Relaxed structures: Fm-3m Au(111) on Pmmn Cu3Ge(100)

6 cells of Au(111) on 2 of Cu3Ge(100), with [1-21] along [010]; the film is strained by +3.6% and +3.6% in the plane and −4.7% along its normal. The learned potential PET-MAD placed the film on the substrate, for up to three pairs of terminations. DFT then relaxed up to 6 Å on each side of the interface, with the rest of the substrate held and the rest of the film rigid, and the same atoms of each slab alone.

The interface (Au30Cu36Ge12), relaxed in r2SCAN+rVV10:
78
Lattice="0 5.2182 0 -9.0388 0 0 0 0 35.84" pbc="T T F"
Ge -5.293 2.613 6.986
Ge -0.773 2.613 6.986
Cu -5.272 0.004 7.119
Cu -0.752 0.004 7.119
Cu -7.527 1.326 7.132
Cu -3.007 1.326 7.132
Cu -7.529 3.897 7.133
Cu -3.01 3.897 7.133
Ge -8.24 0.003 9.152
Ge -3.721 0.003 9.152
Cu -6.022 1.333 9.186
Cu -1.502 1.333 9.186
Cu -8.327 2.611 9.196
Cu -3.807 2.611 9.196
Cu -6.021 3.891 9.184
Cu -1.502 3.891 9.184
Cu -5.252 0 11.236
Cu -0.733 0 11.236
Cu -7.518 1.298 11.24
Cu -2.998 1.298 11.24
Cu -7.519 3.921 11.239
Cu -2.999 3.921 11.239
Ge -5.298 2.609 11.269
Ge -0.779 2.609 11.269
Ge -8.237 0.004 13.325
Ge -3.72 0.003 13.33
Cu -6.026 1.311 13.326
Cu -1.504 1.316 13.326
Cu -8.277 2.612 13.342
Cu -3.758 2.613 13.324
Cu -6.027 3.913 13.326
Cu -1.503 3.909 13.326
Cu -5.264 0.007 15.425
Cu -0.756 0.008 15.399
Cu -7.502 1.313 15.407
Cu -2.986 1.294 15.389
Ge -5.307 2.616 15.416
Cu -7.502 3.914 15.406
Cu -2.985 3.935 15.388
Ge -0.778 2.616 15.48
Ge -8.276 0.004 17.395
Cu -3.761 2.616 17.375
Ge -3.728 0.01 17.544
Cu -6.019 1.313 17.526
Cu -1.511 1.326 17.535
Cu -8.256 2.618 17.547
Cu -6.011 3.931 17.525
Cu -1.516 3.917 17.537
Au -5.239 0.026 19.736
Au -6.701 2.635 19.725
Au -0.728 2.633 19.732
Au -2.179 0.023 19.767
Au -8.239 0.031 19.887
Au -3.715 2.632 19.892
Au -5.252 1.748 22.062
Au -8.227 1.821 22.052
Au -2.175 1.755 22.067
Au -6.694 4.367 22.059
Au -3.72 4.408 22.068
Au -0.722 4.367 22.07
Au -6.724 0.904 24.307
Au -3.711 0.904 24.307
Au -0.698 0.904 24.307
Au -8.231 3.513 24.307
Au -5.218 3.513 24.307
Au -2.205 3.513 24.307
Au -8.231 0.032 26.565
Au -5.218 0.032 26.565
Au -2.205 0.032 26.565
Au -6.724 2.641 26.565
Au -3.712 2.641 26.565
Au -0.699 2.641 26.565
Au -8.23 1.772 28.864
Au -5.217 1.772 28.864
Au -2.204 1.772 28.864
Au -6.724 4.381 28.864
Au -3.711 4.381 28.864
Au -0.698 4.381 28.864

The strained slab of Fm-3m Au(111) alone (Au30), relaxed in r2SCAN+rVV10:
30
Lattice="0 5.2182 0 -9.0388 0 0 0 0 22.4" pbc="T T F"
Au -8.22 0.059 6.686
Au -5.207 0.059 6.686
Au -2.194 0.059 6.686
Au -6.713 2.668 6.686
Au -3.701 2.668 6.686
Au -0.688 2.668 6.686
Au -8.222 1.801 8.947
Au -5.209 1.801 8.947
Au -2.196 1.801 8.947
Au -6.715 4.41 8.947
Au -3.702 4.41 8.947
Au -0.689 4.41 8.947
Au -6.716 0.918 11.197
Au -3.703 0.918 11.197
Au -0.69 0.918 11.197
Au -8.222 3.527 11.197
Au -5.209 3.527 11.197
Au -2.197 3.527 11.197
Au -8.223 0.046 13.455
Au -5.21 0.046 13.455
Au -2.197 0.046 13.455
Au -6.716 2.655 13.455
Au -3.703 2.655 13.455
Au -0.69 2.655 13.455
Au -8.222 1.786 15.754
Au -5.209 1.786 15.754
Au -2.196 1.786 15.754
Au -6.715 4.395 15.754
Au -3.703 4.395 15.754
Au -0.69 4.395 15.754
